Relaxed structures: P42/mnm MgH2(100) on Fd-3m Si(100)

6 cells of MgH2(100) on 5 of Si(100), with [001] along [01-3]; the film is strained by −3.9% and −4.2% in the plane and +3.9% along its normal. The learned potential PET-MAD placed the film on the substrate, for up to three pairs of terminations. DFT then relaxed up to 6 Å on each side of the interface, with the rest of the substrate held and the rest of the film rigid, and the same atoms of each slab alone.

The interface (118 H, 54 Mg and 85 Si atoms), relaxed in r2SCAN+rVV10:
257
Lattice="3.8403 7.6806 0 -7.6806 3.8403 0 0 0 60.48" pbc="T T F"
H -1.918 1.659 7.847
H -5.758 5.5 7.847
H -1.918 5.5 7.847
H 1.923 5.5 7.847
H -1.918 9.34 7.847
H -5.766 3.691 8.997
H -1.926 3.691 8.997
H -5.766 7.531 8.997
H -1.926 7.531 8.997
H 1.915 7.531 8.997
Si -1.92 2.223 9.221
Si -5.761 6.063 9.221
Si -1.92 6.063 9.221
Si 1.92 6.063 9.221
Si -1.92 9.904 9.221
Si -0.001 1.895 10.512
Si -3.842 5.736 10.512
Si -0.001 5.736 10.512
Si -3.842 9.576 10.512
Si -0.001 9.576 10.512
Si -3.84 3.818 11.868
Si 0 3.818 11.868
Si -3.84 7.658 11.868
Si 0 7.658 11.868
Si -3.84 11.498 11.868
Si -5.761 3.842 13.224
Si -1.921 3.842 13.224
Si 1.92 3.842 13.224
Si -1.921 7.683 13.224
Si 1.92 7.683 13.224
Si -1.92 1.92 14.579
Si -5.76 5.76 14.579
Si -1.92 5.76 14.579
Si 1.92 5.76 14.579
Si -1.92 9.601 14.579
Si -3.84 1.92 15.937
Si 0 1.92 15.937
Si -3.84 5.76 15.937
Si 0 5.76 15.937
Si -3.84 9.601 15.937
Si 0 0 17.294
Si -3.84 3.84 17.294
Si 0 3.84 17.294
Si -3.84 7.681 17.294
Si 0 7.681 17.294
Si -5.76 3.84 18.652
Si -1.92 3.84 18.652
Si 1.92 3.84 18.652
Si -1.92 7.681 18.652
Si 1.92 7.681 18.652
Si -1.92 1.92 20.01
Si -5.76 5.76 20.01
Si -1.92 5.76 20.01
Si 1.92 5.76 20.01
Si -1.92 9.601 20.01
Si -3.84 1.92 21.368
Si 0 1.92 21.368
Si -3.84 5.76 21.368
Si 0 5.76 21.368
Si -3.84 9.601 21.368
Si 0 0 22.725
Si -3.84 3.84 22.725
Si 0 3.84 22.725
Si -3.84 7.681 22.725
Si 0 7.681 22.725
Si -5.76 3.84 24.083
Si -1.92 3.84 24.083
Si 1.92 3.84 24.083
Si -1.92 7.681 24.083
Si 1.92 7.681 24.083
Si -1.92 1.92 25.441
Si -5.76 5.76 25.441
Si -1.92 5.76 25.441
Si 1.92 5.76 25.441
Si -1.92 9.601 25.441
Si -3.845 1.936 26.828
Si 0.003 1.987 26.759
Si -3.835 5.688 26.828
Si -0.011 5.833 26.817
Si -3.837 9.512 26.767
Si -7.65 3.829 27.94
Si 0.007 3.918 28.15
Si -3.839 7.589 28.18
Si -0.054 7.747 28.24
Si -3.83 3.793 28.28
Si 2.023 7.69 29.34
Si -5.889 3.834 29.468
Si -5.777 7.633 29.534
Si -1.847 3.88 29.619
Si -1.993 7.718 29.651
Si -1.031 1.849 30.551
Si 2.55 5.8 30.598
Si -6.333 5.702 30.832
Si -2.723 9.689 30.824
Si -1.866 5.799 31.045
H -3.326 5.723 31.501
H -1.353 1.449 31.958
H 1.898 6.028 31.958
H -4.63 7.859 32.266
H -0.077 8.466 32.258
H -2.877 3.469 32.616
Mg -6.03 3.608 32.985
Mg 0.124 6.795 32.98
Mg -4.834 6.256 33.07
Mg -2.67 1.747 33.235
Mg -1.288 4.228 33.227
Mg -3.404 8.674 33.307
H 0.328 5.088 33.843
H 1.593 7.662 33.947
H -0.961 2.55 33.975
H -4.751 4.55 33.965
H -3.381 6.977 34.108
H -2.142 9.729 34.173
H -7.329 4.177 34.365
H -6.007 6.743 34.526
H -4.724 9.294 34.544
H -0.926 7.365 34.591
H -3.467 2.22 34.823
H -2.171 4.8 34.757
Mg 0.212 2.01 35.363
Mg 1.478 4.582 35.389
Mg 2.752 7.149 35.367
Mg -3.681 3.953 35.504
Mg -2.328 6.477 35.551
Mg -1.076 9.041 35.577
H -1.22 1.129 36.281
H 0.034 3.701 36.269
H 1.31 6.256 36.275
H -5.083 3.066 36.391
H -3.811 5.62 36.365
H -2.526 8.163 36.372
H -6.371 5.298 36.875
H -5.101 7.865 36.9
H -3.807 10.421 36.873
H -2.533 3.383 36.955
H -1.228 5.938 36.971
H 0.04 8.478 36.976
Mg -2.345 1.691 37.771
Mg -6.217 3.623 37.784
Mg -1.068 4.241 37.775
Mg -4.935 6.181 37.779
Mg 0.229 6.798 37.793
Mg -3.66 8.743 37.782
H -0.923 2.574 38.66
H -4.764 4.494 38.66
H 0.357 5.134 38.66
H -3.484 7.054 38.66
H 1.637 7.694 38.66
H -2.203 9.614 38.66
H -3.487 2.263 39.224
H -7.327 4.183 39.224
H -2.207 4.823 39.224
H -6.047 6.743 39.224
H -0.927 7.383 39.224
H -4.767 9.303 39.224
Mg 0.209 2.018 40.105
Mg -3.631 3.938 40.105
Mg 1.489 4.578 40.105
Mg -2.351 6.498 40.105
Mg 2.769 7.139 40.105
Mg -1.071 9.059 40.105
H -1.224 1.137 40.978
H -5.064 3.057 40.978
H 0.056 3.697 40.978
H -3.784 5.617 40.978
H 1.337 6.258 40.978
H -2.504 8.178 40.978
H -2.498 3.366 41.546
H -6.339 5.287 41.546
H -1.218 5.927 41.546
H -5.059 7.847 41.546
H 0.062 8.487 41.546
H -3.779 10.407 41.546
Mg -2.353 1.692 42.425
Mg -6.193 3.612 42.425
Mg -1.073 4.252 42.425
Mg -4.913 6.173 42.425
Mg 0.207 6.813 42.425
Mg -3.633 8.733 42.425
H -0.923 2.574 43.302
H -4.764 4.494 43.302
H 0.357 5.134 43.302
H -3.484 7.054 43.302
H 1.637 7.694 43.302
H -2.203 9.614 43.302
H -3.487 2.263 43.867
H -7.327 4.183 43.867
H -2.207 4.823 43.867
H -6.047 6.743 43.867
H -0.927 7.383 43.867
H -4.767 9.303 43.867
Mg 0.209 2.018 44.748
Mg -3.631 3.938 44.748
Mg 1.489 4.578 44.748
Mg -2.351 6.498 44.748
Mg 2.769 7.139 44.748
Mg -1.071 9.059 44.748
H -1.224 1.137 45.621
H -5.064 3.057 45.621
H 0.056 3.697 45.621
H -3.784 5.617 45.621
H 1.337 6.258 45.621
H -2.504 8.178 45.621
H -2.498 3.366 46.188
H -6.339 5.287 46.188
H -1.218 5.927 46.188
H -5.059 7.847 46.188
H 0.062 8.487 46.188
H -3.779 10.407 46.188
Mg -2.353 1.692 47.068
Mg -6.193 3.612 47.068
Mg -1.073 4.252 47.068
Mg -4.913 6.173 47.068
Mg 0.207 6.813 47.068
Mg -3.633 8.733 47.068
H -0.896 2.563 47.904
H -4.736 4.483 47.904
H 0.384 5.123 47.904
H -3.456 7.043 47.904
H 1.664 7.684 47.904
H -2.176 9.604 47.904
H -3.46 2.246 48.523
H -7.301 4.166 48.523
H -2.18 4.806 48.523
H -6.02 6.726 48.523
H -0.9 7.366 48.523
H -4.74 9.286 48.523
Mg 0.207 2.013 49.375
Mg -3.633 3.933 49.375
Mg 1.487 4.573 49.375
Mg -2.353 6.493 49.375
Mg 2.767 7.133 49.375
Mg -1.073 9.054 49.375
H -1.309 1.169 50.164
H -5.149 3.09 50.164
H -0.029 3.729 50.164
H -3.869 5.65 50.164
H 1.251 6.29 50.164
H -2.589 8.21 50.164
H -2.618 3.422 50.915
H -6.458 5.342 50.915
H -1.337 5.982 50.915
H -5.178 7.902 50.915
H -0.057 8.542 50.915
H -3.898 10.463 50.915
Mg -2.273 1.648 51.708
Mg -6.114 3.568 51.708
Mg -0.993 4.208 51.708
Mg -4.834 6.129 51.708
Mg 0.287 6.769 51.708
Mg -3.554 8.689 51.708
H -1.081 2.651 52.679
H -4.922 4.572 52.679
H 0.199 5.212 52.679
H -3.642 7.132 52.679
H 1.479 7.772 52.679
H -2.361 9.692 52.679

The strained slab of P42/mnm MgH2(100) alone (108 H and 54 Mg atoms), relaxed in r2SCAN+rVV10:
162
Lattice="3.8403 7.6806 0 -7.6806 3.8403 0 0 0 33.6" pbc="T T F"
H -2.368 3.298 6.547
H -4.929 7.781 6.547
H 0.189 8.422 6.549
H -3.652 10.342 6.549
H -6.215 5.224 6.55
H -1.094 5.863 6.55
Mg -2.438 1.734 7.519
Mg -6.281 3.657 7.519
Mg -1.159 4.295 7.519
Mg -5 6.216 7.519
Mg 0.12 6.856 7.519
Mg -3.719 8.776 7.519
H -0.824 2.526 8.313
H -4.661 4.445 8.308
H 0.458 5.085 8.309
H -3.383 7.006 8.312
H 1.737 7.646 8.312
H -2.103 9.567 8.31
H -3.418 2.222 9.048
H -2.137 4.783 9.049
H -4.697 9.263 9.05
H -7.258 4.143 9.051
H -5.978 6.703 9.05
H -0.857 7.343 9.05
Mg 0.191 2.018 9.848
Mg -3.648 3.938 9.847
Mg 1.472 4.578 9.847
Mg -2.369 6.498 9.848
Mg 2.752 7.138 9.848
Mg -1.089 9.059 9.847
H -1.266 1.146 10.689
H -5.106 3.066 10.688
H 0.015 3.707 10.689
H -3.826 5.626 10.689
H 1.294 6.266 10.689
H -2.545 8.187 10.689
H -2.543 3.384 11.316
H -6.383 5.304 11.317
H -1.263 5.945 11.317
H -5.103 7.865 11.316
H 0.017 8.505 11.317
H -3.823 10.425 11.317
Mg -2.369 1.697 12.162
Mg -6.209 3.617 12.162
Mg -1.089 4.257 12.162
Mg -4.929 6.177 12.162
Mg 0.191 6.817 12.162
Mg -3.649 8.737 12.162
H -0.93 2.576 13.032
H -4.77 4.496 13.032
H 0.35 5.136 13.032
H -3.49 7.056 13.032
H 1.631 7.696 13.032
H -2.21 9.616 13.032
H -3.493 2.265 13.596
H -7.334 4.185 13.596
H -2.213 4.825 13.596
H -6.053 6.745 13.596
H -0.933 7.385 13.596
H -4.773 9.305 13.596
Mg 0.203 2.02 14.477
Mg -3.638 3.94 14.477
Mg 1.483 4.58 14.477
Mg -2.358 6.501 14.477
Mg 2.763 7.141 14.477
Mg -1.078 9.061 14.477
H -1.23 1.139 15.35
H -5.07 3.059 15.35
H 0.05 3.7 15.35
H -3.79 5.62 15.35
H 1.33 6.26 15.35
H -2.51 8.18 15.35
H -2.505 3.369 15.918
H -6.345 5.289 15.918
H -1.225 5.929 15.918
H -5.065 7.849 15.918
H 0.055 8.489 15.918
H -3.785 10.409 15.918
Mg -2.359 1.694 16.797
Mg -6.2 3.614 16.797
Mg -1.079 4.255 16.797
Mg -4.92 6.175 16.797
Mg 0.201 6.815 16.797
Mg -3.639 8.735 16.797
H -0.93 2.576 17.674
H -4.77 4.496 17.674
H 0.35 5.136 17.674
H -3.49 7.056 17.674
H 1.631 7.696 17.674
H -2.21 9.616 17.674
H -3.493 2.265 18.239
H -7.334 4.185 18.239
H -2.213 4.825 18.239
H -6.053 6.745 18.239
H -0.933 7.385 18.239
H -4.773 9.305 18.239
Mg 0.203 2.02 19.119
Mg -3.638 3.94 19.119
Mg 1.483 4.58 19.119
Mg -2.358 6.501 19.119
Mg 2.763 7.141 19.119
Mg -1.078 9.061 19.119
H -1.23 1.139 19.993
H -5.07 3.059 19.993
H 0.05 3.7 19.993
H -3.79 5.62 19.993
H 1.33 6.26 19.993
H -2.51 8.18 19.993
H -2.505 3.369 20.561
H -6.345 5.289 20.561
H -1.225 5.929 20.561
H -5.065 7.849 20.561
H 0.055 8.489 20.561
H -3.785 10.409 20.561
Mg -2.359 1.694 21.44
Mg -6.2 3.614 21.44
Mg -1.079 4.255 21.44
Mg -4.92 6.175 21.44
Mg 0.201 6.815 21.44
Mg -3.639 8.735 21.44
H -0.902 2.565 22.276
H -4.742 4.485 22.276
H 0.378 5.126 22.276
H -3.462 7.046 22.276
H 1.658 7.686 22.276
H -2.182 9.606 22.276
H -3.466 2.248 22.895
H -7.307 4.168 22.895
H -2.186 4.808 22.895
H -6.027 6.728 22.895
H -0.906 7.368 22.895
H -4.747 9.289 22.895
Mg 0.201 2.015 23.747
Mg -3.64 3.935 23.747
Mg 1.481 4.575 23.747
Mg -2.359 6.496 23.747
Mg 2.761 7.136 23.747
Mg -1.079 9.056 23.747
H -1.315 1.171 24.536
H -5.156 3.092 24.536
H -0.035 3.732 24.536
H -3.876 5.652 24.536
H 1.245 6.292 24.536
H -2.596 8.212 24.536
H -2.624 3.424 25.287
H -6.464 5.344 25.287
H -1.344 5.984 25.287
H -5.184 7.904 25.287
H -0.064 8.544 25.287
H -3.904 10.465 25.287
Mg -2.28 1.65 26.08
Mg -6.12 3.571 26.08
Mg -1 4.211 26.08
Mg -4.84 6.131 26.08
Mg 0.28 6.771 26.08
Mg -3.56 8.691 26.08
H -1.088 2.654 27.05
H -4.928 4.574 27.05
H 0.192 5.214 27.05
H -3.648 7.134 27.05
H 1.473 7.774 27.05
H -2.368 9.694 27.05
